Relaxed point defects in HfTa2C2 (Immm)

Each is one defect in a periodic cell, named by the atoms that it adds and removes. Nearby atoms may have rearranged, and its site needn't be the most stable one. Unless it was free, the lattice is the bulk crystal's, which may come from another functional.

One interstitial B atom (BC30Hf15Ta30), relaxed in r2SCAN with the lattice free:
76
Lattice="0 0 9.8177 -8.0242 -6.5271 -4.9089 8.0242 -6.5271 4.9089" pbc="T T T"
C -6.396 -6.518 -3.268
Ta -4.818 -6.518 -1.795
C -4.799 -8.699 -1.644
C -4.799 -4.337 -1.644
Hf -3.192 -8.722 -0.008
Hf -3.192 -4.314 -0.008
C -4.799 -8.699 1.629
C -1.585 -8.688 1.626
C 1.628 -8.699 1.629
C -4.799 -4.337 1.629
C -1.585 -4.348 1.626
C 1.628 -4.337 1.629
Ta -1.585 -10.857 1.786
Ta 1.619 -10.879 1.795
Ta -4.818 -6.518 1.78
Ta -1.585 -6.518 1.776
Ta 1.648 -6.518 1.78
Ta -1.585 -2.179 1.786
Ta 1.619 -2.157 1.795
Ta -3.197 -8.67 3.081
Ta 0.027 -8.67 3.081
Ta 3.235 -8.684 3.099
Ta -3.197 -4.366 3.081
Ta 0.027 -4.366 3.081
Ta 3.235 -4.352 3.099
C -3.194 -6.518 3.249
C 0.024 -6.518 3.249
C 0.017 -10.846 3.252
C -6.396 -6.518 3.253
C 3.226 -6.518 3.253
C 0.017 -2.19 3.252
Hf -1.585 -10.786 4.901
Hf 1.628 -10.811 4.901
Hf -8.001 -6.518 4.901
Hf -4.782 -6.518 4.901
Hf -1.585 -6.518 4.901
Hf 1.611 -6.518 4.901
Hf 4.83 -6.518 4.901
Hf -1.585 -2.25 4.901
Hf 1.628 -2.225 4.901
C 3.226 -6.518 6.55
C 0.017 -10.846 6.55
C -3.194 -6.518 6.553
C 0.024 -6.518 6.553
C 6.439 -6.518 6.569
C 0.017 -2.19 6.55
Ta -3.197 -8.67 6.721
Ta 0.027 -8.67 6.721
Ta 3.235 -8.684 6.704
Ta -3.197 -4.366 6.721
Ta 0.027 -4.366 6.721
Ta 3.235 -4.352 6.704
Ta -1.585 -10.857 8.017
Ta 1.619 -10.879 8.008
Ta -1.585 -6.518 8.027
Ta 1.648 -6.518 8.023
Ta -1.585 -2.179 8.017
Ta 1.619 -2.157 8.008
Ta 4.889 -6.518 8.093
Ta 7.989 -6.518 8.093
C -1.585 -8.688 8.177
C 1.628 -8.699 8.173
C 4.837 -8.717 8.161
C -1.585 -4.348 8.177
C 1.628 -4.337 8.173
C 4.837 -4.319 8.161
Hf 3.225 -8.752 9.81
Hf 0.021 -8.722 9.81
B 6.439 -6.518 9.81
Hf 0.021 -4.314 9.81
Hf 3.225 -4.284 9.81
C 4.837 -8.717 11.459
Ta 4.889 -6.518 11.527
Ta 7.989 -6.518 11.527
C 4.837 -4.319 11.459
C 6.439 -6.518 13.051
